Relaxed surfaces of Co6O12H5 (P21/m)

Miller indices refer to the conventional cell with roughly a = 9.3 Å, b = 8.5 Å, c = 4.3 Å, beta = 90.0°. A slab's termination, or an adsorbate's site, needn't be the most stable one. Unless it was free, the lattice is the bulk crystal's, which may come from another functional.

A (101) slab with CH3 added as an adsorbate (CCo24H23O48, net moment 3 μB), relaxed in r2SCAN+U with the first 23 atoms held:
96
Lattice="8.4868 0 0 0 10.2579 0 0 0 22.6828" pbc="T T F"
H 6.366 6.632 5.727
H 0.762 6.592 5.761
H 3.482 6.596 5.764
O 0.712 5.759 6.246
O 3.531 5.76 6.246
O 6.365 5.806 6.225
H 4.913 3.642 6.742
H 7.817 3.643 6.742
O 0.691 1.667 7.075
O 3.552 1.668 7.075
O 6.365 1.695 7.083
Co 2.122 5.827 7.519
Co 4.956 5.932 7.497
Co 7.774 5.932 7.497
O 2.122 7.701 7.509
O 4.942 7.796 7.504
O 7.788 7.797 7.504
O 4.951 3.963 7.659
O 7.779 3.963 7.659
Co 2.122 0.68 7.766
Co 4.967 0.66 7.791
Co 7.763 0.66 7.79
O 2.122 4.012 7.81
O 6.365 9.802 8.301
Co 6.365 2.944 8.491
Co 0.739 2.955 8.49
Co 3.504 2.955 8.49
O 0.707 9.885 8.551
O 3.536 9.885 8.551
O 0.701 6.094 8.738
O 3.543 6.094 8.738
O 6.365 6.183 8.725
Co 0.706 7.959 8.735
Co 3.537 7.958 8.735
Co 6.365 8.047 8.708
O 2.122 1.9 9.133
O 4.949 1.913 9.146
O 7.781 1.913 9.145
H 0.709 10.153 9.548
H 3.535 10.152 9.549
H 0.726 4.989 9.702
H 3.517 4.989 9.703
H 6.365 5.004 9.71
O 0.718 4.047 10.119
O 3.526 4.047 10.12
O 6.365 4.069 10.095
O 2.122 8.006 10.079
O 4.97 8.049 10.089
O 7.761 8.049 10.089
H 4.939 1.917 10.532
H 7.791 1.917 10.532
H 2.122 7.074 10.485
H 4.972 7.107 10.507
H 7.758 7.106 10.508
O 0.709 10.166 11.002
O 3.536 10.166 11.003
O 6.365 10.196 11.066
Co 4.95 4.091 11.437
Co 7.78 4.091 11.437
O 4.934 2.194 11.543
O 7.796 2.193 11.542
Co 2.122 4.05 11.459
O 2.122 5.914 11.458
O 4.93 5.967 11.466
O 7.801 5.966 11.465
Co 2.122 9.148 11.683
Co 4.969 9.189 11.743
Co 7.763 9.189 11.742
O 2.122 2.299 11.804
Co 0.731 1.214 12.328
Co 3.512 1.214 12.329
Co 6.365 1.233 12.356
O 0.711 8.125 12.571
O 3.534 8.125 12.572
O 6.365 4.129 12.671
O 0.711 4.26 12.67
O 3.532 4.26 12.67
Co 0.722 6.12 12.707
Co 3.521 6.12 12.707
Co 6.365 6.12 12.788
O 6.367 8.242 12.766
O 2.122 0.177 13.064
O 4.913 0.263 13.085
O 7.818 0.262 13.085
H 0.764 8.443 13.485
H 3.485 8.442 13.487
O 2.121 6.269 13.971
O 4.849 6.115 14.065
O 7.879 6.114 14.065
C 6.373 8.563 14.199
H 4.815 5.217 14.42
H 7.915 5.214 14.416
H 6.343 9.626 14.361
H 2.121 5.478 14.525
H 5.51 8.083 14.648
H 7.272 8.136 14.631

A (101) slab with CH3 added as an adsorbate (CCo24H23O48, net moment 1 μB), relaxed in r2SCAN+U with the first 23 atoms held:
96
Lattice="8.4868 0 0 0 10.2579 0 0 0 22.6828" pbc="T T F"
H 6.366 6.632 5.727
H 0.762 6.592 5.761
H 3.482 6.596 5.764
O 0.712 5.759 6.246
O 3.531 5.76 6.246
O 6.365 5.806 6.225
H 4.913 3.642 6.742
H 7.817 3.643 6.742
O 0.691 1.667 7.075
O 3.552 1.668 7.075
O 6.365 1.695 7.083
Co 2.122 5.827 7.519
Co 4.956 5.932 7.497
Co 7.774 5.932 7.497
O 2.122 7.701 7.509
O 4.942 7.796 7.504
O 7.788 7.797 7.504
O 4.951 3.963 7.659
O 7.779 3.963 7.659
Co 2.122 0.68 7.766
Co 4.967 0.66 7.791
Co 7.763 0.66 7.79
O 2.122 4.012 7.81
O 6.365 9.801 8.297
Co 6.365 2.943 8.492
Co 0.738 2.953 8.491
Co 3.505 2.953 8.491
O 0.707 9.884 8.549
O 3.536 9.884 8.55
O 0.701 6.093 8.739
O 3.543 6.093 8.739
O 6.365 6.184 8.723
Co 0.706 7.957 8.734
Co 3.537 7.957 8.734
Co 6.365 8.048 8.706
O 2.122 1.898 9.134
O 4.95 1.913 9.151
O 7.781 1.913 9.15
H 0.707 10.151 9.546
H 3.537 10.151 9.547
H 0.728 4.987 9.697
H 3.515 4.988 9.697
H 6.365 5.013 9.699
O 0.715 4.047 10.12
O 3.528 4.047 10.12
O 6.365 4.078 10.09
O 2.122 8.006 10.075
O 4.969 8.043 10.081
O 7.762 8.043 10.081
H 2.122 7.075 10.483
H 4.984 7.097 10.507
H 7.746 7.097 10.507
H 4.948 1.929 10.554
H 7.782 1.929 10.554
O 0.703 10.162 11.001
O 3.542 10.161 11.002
O 6.365 10.176 11.056
Co 4.956 4.114 11.431
Co 7.774 4.114 11.432
Co 2.121 4.054 11.462
O 2.121 5.919 11.455
O 4.959 5.986 11.462
O 7.771 5.985 11.462
O 4.946 2.203 11.561
O 7.783 2.203 11.561
Co 2.122 9.147 11.678
Co 4.967 9.165 11.73
Co 7.764 9.165 11.728
O 2.121 2.303 11.819
Co 0.728 1.208 12.33
Co 3.515 1.209 12.33
Co 6.365 1.202 12.354
O 0.711 8.122 12.562
O 3.534 8.122 12.564
O 0.702 4.273 12.663
O 3.54 4.273 12.662
O 6.365 4.262 12.659
Co 0.704 6.128 12.694
Co 3.538 6.128 12.693
Co 6.365 6.124 12.722
O 6.368 8.168 12.732
O 2.122 0.172 13.059
O 4.914 0.238 13.077
O 7.816 0.236 13.077
H 0.751 8.446 13.476
H 3.494 8.443 13.479
O 4.927 6.116 13.984
O 7.801 6.116 13.985
O 2.121 6.267 13.96
C 6.382 8.507 14.161
H 4.914 5.215 14.333
H 7.814 5.215 14.333
H 6.329 9.572 14.299
H 2.121 5.47 14.503
H 5.535 8.015 14.626
H 7.292 8.108 14.592

A (101) slab with CH3 added as an adsorbate (CCo24H23O48, net moment 0.1 μB), relaxed in r2SCAN+U with the first 23 atoms held:
96
Lattice="8.4868 0 0 0 10.2579 0 0 0 22.6828" pbc="T T F"
H 6.366 6.632 5.727
H 0.762 6.592 5.761
H 3.482 6.596 5.764
O 0.712 5.759 6.246
O 3.531 5.76 6.246
O 6.365 5.806 6.225
H 4.913 3.642 6.742
H 7.817 3.643 6.742
O 0.691 1.667 7.075
O 3.552 1.668 7.075
O 6.365 1.695 7.083
Co 2.122 5.827 7.519
Co 4.956 5.932 7.497
Co 7.774 5.932 7.497
O 2.122 7.701 7.509
O 4.942 7.796 7.504
O 7.788 7.797 7.504
O 4.951 3.963 7.659
O 7.779 3.963 7.659
Co 2.122 0.68 7.766
Co 4.967 0.66 7.791
Co 7.763 0.66 7.79
O 2.122 4.012 7.81
O 6.365 9.801 8.292
Co 6.365 2.941 8.498
Co 0.733 2.952 8.498
Co 3.51 2.953 8.499
O 0.709 9.886 8.546
O 3.535 9.886 8.546
O 0.702 6.091 8.739
O 3.542 6.091 8.739
O 6.365 6.177 8.725
Co 0.711 7.957 8.724
Co 3.532 7.957 8.724
Co 6.365 8.044 8.691
O 2.122 1.901 9.14
O 4.951 1.91 9.157
O 7.779 1.91 9.157
H 0.717 10.162 9.544
H 3.526 10.162 9.544
H 0.722 4.983 9.726
H 3.521 4.984 9.725
H 6.366 5 9.729
O 4.955 8.04 10.034
O 7.775 8.04 10.034
O 6.366 4.07 10.131
O 2.122 8.004 10.063
O 0.704 4.049 10.156
O 3.54 4.049 10.156
H 2.122 7.071 10.479
H 4.978 7.106 10.462
H 7.753 7.107 10.462
H 4.937 1.931 10.586
H 7.793 1.931 10.587
O 0.716 10.176 10.989
O 3.527 10.175 10.988
O 6.365 10.187 10.996
Co 2.122 4.064 11.509
Co 4.921 4.118 11.46
Co 7.81 4.118 11.46
O 2.122 5.933 11.465
O 4.958 5.987 11.467
O 7.773 5.988 11.468
O 4.934 2.196 11.59
O 7.796 2.197 11.591
Co 2.122 9.143 11.66
Co 4.979 9.134 11.65
Co 7.752 9.135 11.651
O 2.122 2.259 11.889
Co 6.364 1.139 12.357
Co 0.729 1.162 12.356
Co 3.515 1.161 12.355
O 6.366 8.143 12.371
O 0.711 8.131 12.505
O 3.532 8.131 12.504
O 0.691 4.307 12.717
O 3.554 4.307 12.717
Co 0.713 6.179 12.693
Co 3.531 6.18 12.692
Co 6.365 6.311 12.695
O 6.366 4.295 12.753
O 2.122 0.125 13.07
O 4.941 0.154 13.061
O 7.789 0.156 13.062
H 0.651 8.46 13.418
H 3.593 8.458 13.417
H 6.322 2.482 13.813
O 4.935 6.493 13.947
O 7.796 6.483 13.95
C 6.373 3.577 13.965
O 2.122 6.28 13.976
H 2.122 5.407 14.389
H 7.305 3.765 14.498
H 5.495 3.825 14.559
H 7.777 5.837 14.66
H 4.952 5.86 14.667

A (101) slab with CH3 added as an adsorbate (CCo24H23O48, net moment 3 μB), relaxed in r2SCAN+U with the first 23 atoms held:
96
Lattice="8.4868 0 0 0 10.2579 0 0 0 22.6828" pbc="T T F"
H 6.366 6.632 5.727
H 0.762 6.592 5.761
H 3.482 6.596 5.764
O 0.712 5.759 6.246
O 3.531 5.76 6.246
O 6.365 5.806 6.225
H 4.913 3.642 6.742
H 7.817 3.643 6.742
O 0.691 1.667 7.075
O 3.552 1.668 7.075
O 6.365 1.695 7.083
Co 2.122 5.827 7.519
Co 4.956 5.932 7.497
Co 7.774 5.932 7.497
O 2.122 7.701 7.509
O 4.942 7.796 7.504
O 7.788 7.797 7.504
O 4.951 3.963 7.659
O 7.779 3.963 7.659
Co 2.122 0.68 7.766
Co 4.967 0.66 7.791
Co 7.763 0.66 7.79
O 2.122 4.012 7.81
O 6.365 9.798 8.291
Co 6.365 2.943 8.498
Co 0.735 2.953 8.495
Co 3.509 2.953 8.496
O 0.709 9.884 8.545
O 3.534 9.885 8.546
O 0.703 6.09 8.738
O 3.541 6.09 8.738
O 6.365 6.177 8.725
Co 0.709 7.955 8.727
Co 3.534 7.955 8.727
Co 6.365 8.042 8.696
O 2.122 1.902 9.138
O 4.95 1.913 9.154
O 7.781 1.913 9.153
H 0.725 10.165 9.54
H 3.519 10.165 9.541
H 0.724 4.99 9.726
H 3.519 4.99 9.725
H 6.366 5.007 9.738
O 4.955 8.037 10.045
O 7.775 8.037 10.045
O 0.709 4.05 10.149
O 3.534 4.05 10.149
O 6.366 4.074 10.131
O 2.122 8.003 10.073
H 2.122 7.076 10.481
H 4.959 7.1 10.487
H 7.771 7.1 10.487
H 4.941 1.924 10.573
H 7.79 1.924 10.573
O 0.735 10.191 10.986
O 3.509 10.191 10.986
O 6.365 10.231 10.989
Co 2.122 4.046 11.499
Co 4.922 4.108 11.458
Co 7.809 4.108 11.459
O 2.122 5.9 11.478
O 4.914 5.969 11.476
O 7.816 5.969 11.477
O 4.935 2.194 11.577
O 7.796 2.193 11.576
Co 4.969 9.182 11.641
Co 7.762 9.181 11.641
Co 2.122 9.149 11.674
O 2.122 2.284 11.857
Co 0.727 1.18 12.35
Co 3.518 1.18 12.351
Co 6.365 1.168 12.359
O 6.365 8.232 12.398
O 0.705 8.127 12.516
O 3.54 8.127 12.517
O 6.364 4.223 12.731
O 0.706 4.274 12.71
O 3.538 4.274 12.71
Co 0.725 6.148 12.717
Co 3.52 6.148 12.716
Co 6.365 6.488 12.777
O 2.122 0.152 13.074
O 4.932 0.184 13.061
O 7.799 0.183 13.061
H 0.64 8.446 13.432
H 3.603 8.446 13.432
H 6.411 2.386 13.798
C 6.359 3.494 13.921
O 2.122 6.261 14.001
O 4.853 6.392 14.037
O 7.877 6.395 14.036
H 2.122 5.403 14.443
H 5.434 3.677 14.47
H 7.239 3.741 14.517
H 4.77 5.839 14.815
H 7.963 5.85 14.82

A (101) slab with CH3 added as an adsorbate (CCo24H23O48, net moment 3 μB), relaxed in r2SCAN+U with the first 23 atoms held:
96
Lattice="8.4868 0 0 0 10.2579 0 0 0 22.6828" pbc="T T F"
H 6.366 6.632 5.727
H 0.762 6.592 5.761
H 3.482 6.596 5.764
O 0.712 5.759 6.246
O 3.531 5.76 6.246
O 6.365 5.806 6.225
H 4.913 3.642 6.742
H 7.817 3.643 6.742
O 0.691 1.667 7.075
O 3.552 1.668 7.075
O 6.365 1.695 7.083
Co 2.122 5.827 7.519
Co 4.956 5.932 7.497
Co 7.774 5.932 7.497
O 2.122 7.701 7.509
O 4.942 7.796 7.504
O 7.788 7.797 7.504
O 4.951 3.963 7.659
O 7.779 3.963 7.659
Co 2.122 0.68 7.766
Co 4.967 0.66 7.791
Co 7.763 0.66 7.79
O 2.122 4.012 7.81
O 6.365 9.803 8.295
Co 6.363 2.942 8.498
Co 0.738 2.952 8.501
Co 3.507 2.95 8.502
O 0.708 9.886 8.543
O 3.535 9.886 8.54
O 0.702 6.092 8.74
O 3.542 6.089 8.741
O 6.364 6.176 8.729
Co 0.712 7.958 8.721
Co 3.531 7.957 8.719
Co 6.365 8.045 8.688
O 2.121 1.895 9.135
O 4.954 1.907 9.157
O 7.777 1.911 9.159
H 3.529 10.16 9.543
H 0.698 10.149 9.551
H 0.732 4.975 9.733
H 6.355 5.019 9.719
H 3.521 4.941 9.761
O 4.95 8.046 10.037
O 7.777 8.041 10.035
O 6.354 4.088 10.131
O 2.123 8.008 10.062
O 0.72 4.047 10.165
O 3.536 4.013 10.176
H 2.139 7.087 10.491
H 4.955 7.123 10.451
H 7.762 7.108 10.457
H 4.963 1.922 10.577
H 7.787 1.941 10.613
O 0.675 10.149 10.981
O 3.537 10.181 10.975
O 6.379 10.188 10.991
Co 2.092 4.044 11.509
Co 4.985 4.093 11.48
Co 7.781 4.127 11.485
O 2.161 5.945 11.513
O 4.911 5.966 11.485
O 7.788 5.989 11.46
O 4.972 2.186 11.586
O 7.782 2.202 11.612
Co 7.74 9.13 11.668
Co 2.116 9.161 11.65
Co 4.982 9.159 11.652
O 2.088 2.229 11.855
Co 3.513 1.168 12.349
O 6.367 8.113 12.329
Co 6.374 1.139 12.366
Co 0.719 1.161 12.358
O 0.698 8.132 12.524
O 3.541 8.237 12.514
O 0.687 4.309 12.733
O 6.369 4.358 12.716
Co 0.702 6.176 12.707
Co 6.371 6.253 12.677
O 3.565 4.132 12.794
Co 3.535 6.22 12.779
O 2.119 0.128 13.062
O 4.954 0.149 13.062
O 7.771 0.129 13.073
H 0.673 8.477 13.432
H 3.58 8.63 13.402
H 4.05 2.415 13.907
C 3.556 3.399 13.996
O 7.77 6.318 13.961
O 2.098 6.383 14.023
O 4.977 6.447 14
H 2.527 3.25 14.323
H 7.738 5.433 14.354
H 5.089 5.725 14.628
H 2.053 5.684 14.684
H 4.129 3.923 14.767

A (101) slab with CH3 added as an adsorbate (CCo24H23O48, net moment 1 μB), relaxed in r2SCAN+U with the first 23 atoms held:
96
Lattice="8.4868 0 0 0 10.2579 0 0 0 22.6828" pbc="T T F"
H 6.366 6.632 5.727
H 0.762 6.592 5.761
H 3.482 6.596 5.764
O 0.712 5.759 6.246
O 3.531 5.76 6.246
O 6.365 5.806 6.225
H 4.913 3.642 6.742
H 7.817 3.643 6.742
O 0.691 1.667 7.075
O 3.552 1.668 7.075
O 6.365 1.695 7.083
Co 2.122 5.827 7.519
Co 4.956 5.932 7.497
Co 7.774 5.932 7.497
O 2.122 7.701 7.509
O 4.942 7.796 7.504
O 7.788 7.797 7.504
O 4.951 3.963 7.659
O 7.779 3.963 7.659
Co 2.122 0.68 7.766
Co 4.967 0.66 7.791
Co 7.763 0.66 7.79
O 2.122 4.012 7.81
O 6.365 9.801 8.29
Co 6.363 2.94 8.5
Co 0.736 2.95 8.5
Co 3.507 2.951 8.504
O 0.709 9.886 8.543
O 3.535 9.885 8.54
O 0.701 6.091 8.738
O 3.543 6.09 8.739
O 6.365 6.176 8.728
Co 0.712 7.958 8.72
Co 3.531 7.957 8.719
Co 6.366 8.046 8.685
O 2.121 1.896 9.139
O 4.952 1.909 9.164
O 7.777 1.91 9.163
H 3.533 10.149 9.544
H 0.71 10.152 9.547
H 0.724 4.976 9.722
H 6.358 5.019 9.713
H 3.516 4.954 9.751
O 4.956 8.043 10.031
O 7.778 8.046 10.03
O 6.353 4.089 10.129
O 2.12 8.002 10.056
O 0.71 4.045 10.155
O 3.534 4.028 10.178
H 4.968 7.111 10.448
H 2.128 7.072 10.493
H 7.763 7.111 10.454
H 4.953 1.942 10.606
H 7.791 1.943 10.627
O 3.543 10.149 10.981
O 0.701 10.161 10.987
O 6.364 10.187 10.995
O 7.788 5.997 11.45
Co 2.084 4.072 11.498
Co 4.987 4.129 11.473
Co 7.78 4.136 11.483
O 2.143 5.969 11.487
O 4.933 5.995 11.474
O 4.959 2.204 11.611
O 7.785 2.205 11.625
Co 2.116 9.137 11.648
Co 4.987 9.133 11.652
Co 7.748 9.138 11.654
O 2.112 2.259 11.929
O 6.379 8.108 12.323
Co 6.37 1.135 12.372
Co 0.728 1.16 12.374
Co 3.511 1.15 12.352
O 0.692 8.14 12.511
O 3.542 8.128 12.507
O 0.689 4.329 12.723
O 6.368 4.387 12.709
Co 0.707 6.196 12.692
Co 3.538 6.229 12.727
Co 6.376 6.279 12.667
O 3.566 4.313 12.801
O 2.127 0.104 13.065
O 4.952 0.132 13.066
O 7.775 0.129 13.07
H 0.667 8.482 13.421
H 3.58 8.474 13.416
O 4.975 6.51 13.944
H 4.115 2.683 13.966
C 3.553 3.621 14.041
O 7.774 6.344 13.955
O 2.113 6.435 13.976
H 2.521 3.407 14.321
H 7.739 5.47 14.364
H 2.077 5.737 14.637
H 5.074 5.852 14.638
H 4.045 4.212 14.814

A (101) slab with CH3 added as an adsorbate (CCo24H23O48, net moment 3 μB), relaxed in r2SCAN+U with the first 23 atoms held:
96
Lattice="8.4868 0 0 0 10.2579 0 0 0 22.6828" pbc="T T F"
H 6.366 6.632 5.727
H 0.762 6.592 5.761
H 3.482 6.596 5.764
O 0.712 5.759 6.246
O 3.531 5.76 6.246
O 6.365 5.806 6.225
H 4.913 3.642 6.742
H 7.817 3.643 6.742
O 0.691 1.667 7.075
O 3.552 1.668 7.075
O 6.365 1.695 7.083
Co 2.122 5.827 7.519
Co 4.956 5.932 7.497
Co 7.774 5.932 7.497
O 2.122 7.701 7.509
O 4.942 7.796 7.504
O 7.788 7.797 7.504
O 4.951 3.963 7.659
O 7.779 3.963 7.659
Co 2.122 0.68 7.766
Co 4.967 0.66 7.791
Co 7.763 0.66 7.79
O 2.122 4.012 7.81
O 6.365 9.799 8.288
Co 6.367 2.938 8.501
Co 0.731 2.953 8.494
Co 3.512 2.955 8.494
O 0.709 9.89 8.564
O 3.534 9.888 8.556
O 0.698 6.098 8.737
O 3.545 6.097 8.736
O 6.366 6.184 8.726
Co 0.717 7.958 8.729
Co 3.529 7.957 8.727
Co 6.363 8.048 8.686
O 2.122 1.9 9.138
O 4.953 1.908 9.169
O 7.779 1.905 9.168
H 0.711 10.165 9.548
H 3.527 10.157 9.55
H 0.681 4.966 9.7
H 3.56 4.969 9.698
H 6.371 4.991 9.707
O 4.955 8.04 10.042
O 0.663 4.03 10.109
O 3.583 4.033 10.112
O 6.37 4.061 10.102
O 2.123 8 10.074
O 7.776 8.04 10.055
H 2.125 7.056 10.535
H 4.985 7.103 10.455
H 7.75 7.096 10.466
H 4.93 1.918 10.566
H 7.802 1.909 10.624
O 6.379 10.145 11.037
O 3.536 10.151 11.023
O 0.691 10.149 11.056
O 7.774 5.979 11.45
Co 4.972 4.114 11.463
Co 7.767 4.106 11.467
O 2.131 5.962 11.465
O 4.965 5.984 11.454
O 4.943 2.165 11.598
O 7.788 2.159 11.634
Co 2.122 3.999 11.553
Co 2.127 9.117 11.677
Co 4.976 9.103 11.673
Co 7.749 9.073 11.677
O 2.119 2.18 11.911
Co 0.762 1.139 12.416
Co 3.527 1.124 12.411
Co 6.32 1.14 12.363
O 6.364 8.047 12.397
O 0.72 8.08 12.518
O 3.542 8.108 12.528
O 6.368 4.366 12.694
Co 0.708 6.136 12.69
Co 3.548 6.155 12.696
Co 6.369 6.234 12.67
O 0.596 4.286 12.768
O 3.653 4.303 12.76
O 2.124 0.08 13.129
O 4.964 0.13 13.102
O 7.732 0.106 13.182
H 0.754 8.346 13.448
H 3.58 8.437 13.44
O 2.123 6.269 13.966
O 4.973 6.318 13.956
O 7.773 6.323 13.951
H 2.13 5.433 14.447
H 4.995 5.447 14.377
H 7.743 5.464 14.394
C 7.619 9.923 14.545
H 7.003 9.027 14.579
H 0.135 9.727 14.932
H 7.157 0.454 15.14

A (101) slab with CH3 added as an adsorbate (CCo24H23O48, net moment 1 μB), relaxed in r2SCAN+U with the first 23 atoms held:
96
Lattice="8.4868 0 0 0 10.2579 0 0 0 22.6828" pbc="T T F"
H 6.366 6.632 5.727
H 0.762 6.592 5.761
H 3.482 6.596 5.764
O 0.712 5.759 6.246
O 3.531 5.76 6.246
O 6.365 5.806 6.225
H 4.913 3.642 6.742
H 7.817 3.643 6.742
O 0.691 1.667 7.075
O 3.552 1.668 7.075
O 6.365 1.695 7.083
Co 2.122 5.827 7.519
Co 4.956 5.932 7.497
Co 7.774 5.932 7.497
O 2.122 7.701 7.509
O 4.942 7.796 7.504
O 7.788 7.797 7.504
O 4.951 3.963 7.659
O 7.779 3.963 7.659
Co 2.122 0.68 7.766
Co 4.967 0.66 7.791
Co 7.763 0.66 7.79
O 2.122 4.012 7.81
O 6.365 9.799 8.287
Co 6.367 2.941 8.499
Co 0.738 2.95 8.495
Co 3.505 2.952 8.495
O 0.708 9.889 8.559
O 3.536 9.887 8.55
O 0.702 6.091 8.738
O 3.541 6.091 8.738
O 6.365 6.18 8.723
Co 0.709 7.96 8.726
Co 3.536 7.96 8.726
Co 6.364 8.046 8.693
O 2.121 1.898 9.136
O 4.95 1.914 9.163
O 7.781 1.912 9.163
H 0.711 10.166 9.55
H 3.525 10.159 9.553
H 0.728 4.977 9.713
H 3.514 4.979 9.71
H 6.369 5.005 9.723
O 4.962 8.04 10.044
O 7.769 8.036 10.047
O 0.717 4.039 10.139
O 3.527 4.04 10.137
O 6.367 4.073 10.115
O 2.122 8.018 10.063
H 2.122 7.081 10.462
H 4.982 7.096 10.476
H 7.751 7.086 10.481
H 4.942 1.929 10.554
H 7.789 1.923 10.61
O 0.701 10.174 11.031
O 3.522 10.174 10.996
O 6.376 10.188 11.034
O 2.122 5.939 11.422
O 4.943 5.985 11.433
O 7.788 5.982 11.429
Co 2.122 4.087 11.493
Co 4.961 4.124 11.462
Co 7.771 4.118 11.466
O 4.946 2.187 11.578
O 7.787 2.183 11.615
Co 2.125 9.144 11.671
Co 4.985 9.133 11.669
Co 7.732 9.098 11.669
O 2.122 2.283 11.906
Co 0.768 1.194 12.362
Co 3.527 1.171 12.359
Co 6.321 1.176 12.365
O 0.708 8.097 12.508
O 3.547 8.122 12.515
O 6.365 8.145 12.454
O 0.703 4.301 12.704
O 3.54 4.31 12.699
O 6.364 4.316 12.694
Co 0.705 6.163 12.674
Co 3.541 6.178 12.678
Co 6.364 6.237 12.655
O 2.126 0.139 13.083
O 4.941 0.18 13.088
O 7.755 0.176 13.179
H 0.72 8.345 13.444
H 3.602 8.428 13.435
O 2.119 6.334 13.944
O 4.941 6.343 13.939
O 7.793 6.345 13.938
H 4.973 5.502 14.413
H 7.756 5.513 14.425
H 2.125 5.538 14.488
C 7.651 10.002 14.547
H 7.042 9.099 14.576
H 0.17 9.818 14.932
H 7.181 0.531 15.139

A (101) slab with CH3 added as an adsorbate (CCo24H23O48, net moment 3 μB), relaxed in r2SCAN+U with the first 23 atoms held:
96
Lattice="8.4868 0 0 0 10.2579 0 0 0 22.6828" pbc="T T F"
H 6.366 6.632 5.727
H 0.762 6.592 5.761
H 3.482 6.596 5.764
O 0.712 5.759 6.246
O 3.531 5.76 6.246
O 6.365 5.806 6.225
H 4.913 3.642 6.742
H 7.817 3.643 6.742
O 0.691 1.667 7.075
O 3.552 1.668 7.075
O 6.365 1.695 7.083
Co 2.122 5.827 7.519
Co 4.956 5.932 7.497
Co 7.774 5.932 7.497
O 2.122 7.701 7.509
O 4.942 7.796 7.504
O 7.788 7.797 7.504
O 4.951 3.963 7.659
O 7.779 3.963 7.659
Co 2.122 0.68 7.766
Co 4.967 0.66 7.791
Co 7.763 0.66 7.79
O 2.122 4.012 7.81
O 6.364 9.8 8.289
Co 0.735 2.949 8.5
Co 6.367 2.941 8.498
Co 3.507 2.953 8.498
O 3.535 9.885 8.548
O 0.709 9.89 8.559
O 0.699 6.094 8.738
O 3.544 6.094 8.737
O 6.365 6.184 8.725
Co 0.714 7.961 8.723
Co 3.53 7.957 8.723
Co 6.364 8.049 8.685
O 2.123 1.896 9.138
O 4.951 1.91 9.167
O 7.777 1.908 9.162
H 3.529 10.155 9.542
H 0.706 10.132 9.573
H 0.722 4.954 9.724
H 3.527 4.967 9.717
H 6.362 5.001 9.708
O 4.956 8.041 10.038
O 7.775 8.044 10.049
O 0.709 4.025 10.145
O 3.541 4.037 10.14
O 6.363 4.072 10.106
O 2.123 8.004 10.059
H 2.123 7.065 10.487
H 4.982 7.104 10.451
H 7.752 7.102 10.462
H 4.933 1.928 10.56
H 7.741 1.931 10.616
O 0.694 10.129 11.016
O 3.542 10.155 11.007
O 6.377 10.154 11.036
O 2.125 5.952 11.446
O 4.955 5.985 11.444
O 7.782 5.987 11.442
Co 2.137 4.081 11.487
Co 4.949 4.119 11.461
Co 7.775 4.119 11.459
O 4.938 2.177 11.589
O 7.718 2.199 11.615
Co 2.133 9.121 11.669
Co 4.976 9.106 11.667
Co 7.751 9.085 11.675
O 2.164 2.27 11.866
Co 3.534 1.137 12.381
Co 6.305 1.149 12.364
Co 0.812 1.238 12.382
O 6.363 8.05 12.39
O 0.721 8.089 12.517
O 3.546 8.106 12.515
O 0.694 4.287 12.699
O 3.559 4.305 12.703
O 6.364 4.375 12.685
Co 0.717 6.143 12.676
Co 3.535 6.159 12.679
Co 6.367 6.239 12.66
O 2.195 0.047 13.137
O 4.948 0.137 13.092
O 7.708 0.13 13.203
H 0.763 8.361 13.445
H 3.558 8.459 13.42
O 4.963 6.313 13.941
O 7.776 6.316 13.939
O 2.123 6.277 13.955
H 2.129 5.434 14.425
H 4.998 5.454 14.383
H 7.734 5.467 14.398
C 7.534 9.92 14.55
H 6.866 9.057 14.558
H 0.029 9.653 14.955
H 7.108 0.464 15.157

A (101) slab with CH3 added as an adsorbate (CCo24H23O48, net moment 3 μB), relaxed in r2SCAN+U with the first 23 atoms held:
96
Lattice="8.4868 0 0 0 10.2579 0 0 0 22.6828" pbc="T T F"
H 6.366 6.632 5.727
H 0.762 6.592 5.761
H 3.482 6.596 5.764
O 0.712 5.759 6.246
O 3.531 5.76 6.246
O 6.365 5.806 6.225
H 4.913 3.642 6.742
H 7.817 3.643 6.742
O 0.691 1.667 7.075
O 3.552 1.668 7.075
O 6.365 1.695 7.083
Co 2.122 5.827 7.519
Co 4.956 5.932 7.497
Co 7.774 5.932 7.497
O 2.122 7.701 7.509
O 4.942 7.796 7.504
O 7.788 7.797 7.504
O 4.951 3.963 7.659
O 7.779 3.963 7.659
Co 2.122 0.68 7.766
Co 4.967 0.66 7.791
Co 7.763 0.66 7.79
O 2.122 4.012 7.81
O 6.367 9.798 8.285
Co 6.365 2.942 8.499
Co 0.736 2.951 8.496
Co 3.504 2.954 8.495
O 0.709 9.889 8.571
O 3.535 9.888 8.559
O 0.703 6.089 8.736
O 3.542 6.094 8.74
O 6.363 6.18 8.721
Co 0.711 7.955 8.722
Co 3.534 7.961 8.732
Co 6.366 8.043 8.686
O 2.122 1.898 9.136
O 4.946 1.917 9.161
O 7.78 1.912 9.163
H 0.717 10.161 9.559
H 3.524 10.162 9.551
H 0.723 4.981 9.715
H 3.511 4.985 9.713
H 6.363 5.01 9.716
O 7.773 8.022 9.992
O 0.709 4.042 10.14
O 3.523 4.046 10.137
O 6.361 4.079 10.111
O 2.119 8.014 10.09
O 4.959 8.058 10.059
H 7.755 7.094 10.437
H 2.118 7.084 10.487
H 4.979 7.121 10.49
H 4.936 1.93 10.556
H 7.773 1.924 10.606
O 6.283 0.031 11.044
O 3.512 10.181 11.028
O 0.713 10.178 11.073
Co 2.114 4.063 11.489
Co 4.952 4.127 11.456
Co 7.766 4.122 11.462
O 2.119 5.909 11.475
O 4.945 5.989 11.457
O 7.783 5.988 11.462
O 4.922 2.208 11.575
O 7.772 2.194 11.608
Co 2.125 9.143 11.72
Co 7.677 9.107 11.724
Co 4.96 9.164 11.696
O 2.119 2.302 11.871
Co 0.754 1.228 12.385
Co 3.515 1.2 12.372
Co 6.3 1.233 12.402
O 6.355 8.102 12.442
O 0.764 8.078 12.61
O 3.551 8.118 12.555
O 0.689 4.278 12.694
O 3.542 4.292 12.691
O 6.358 4.306 12.694
Co 0.706 6.139 12.712
Co 3.542 6.153 12.703
Co 6.357 6.202 12.699
O 2.12 0.177 13.115
O 4.923 0.208 13.114
O 7.752 0.362 13.311
H 0.831 8.322 13.544
H 3.607 8.422 13.475
O 2.127 6.262 13.986
O 4.939 6.296 13.976
O 7.784 6.305 13.976
H 4.964 5.446 14.433
H 2.14 5.432 14.477
H 7.75 5.471 14.462
H 7.094 9.245 14.705
C 7.697 10.153 14.662
H 0.228 9.95 15.002
H 7.258 0.66 15.304
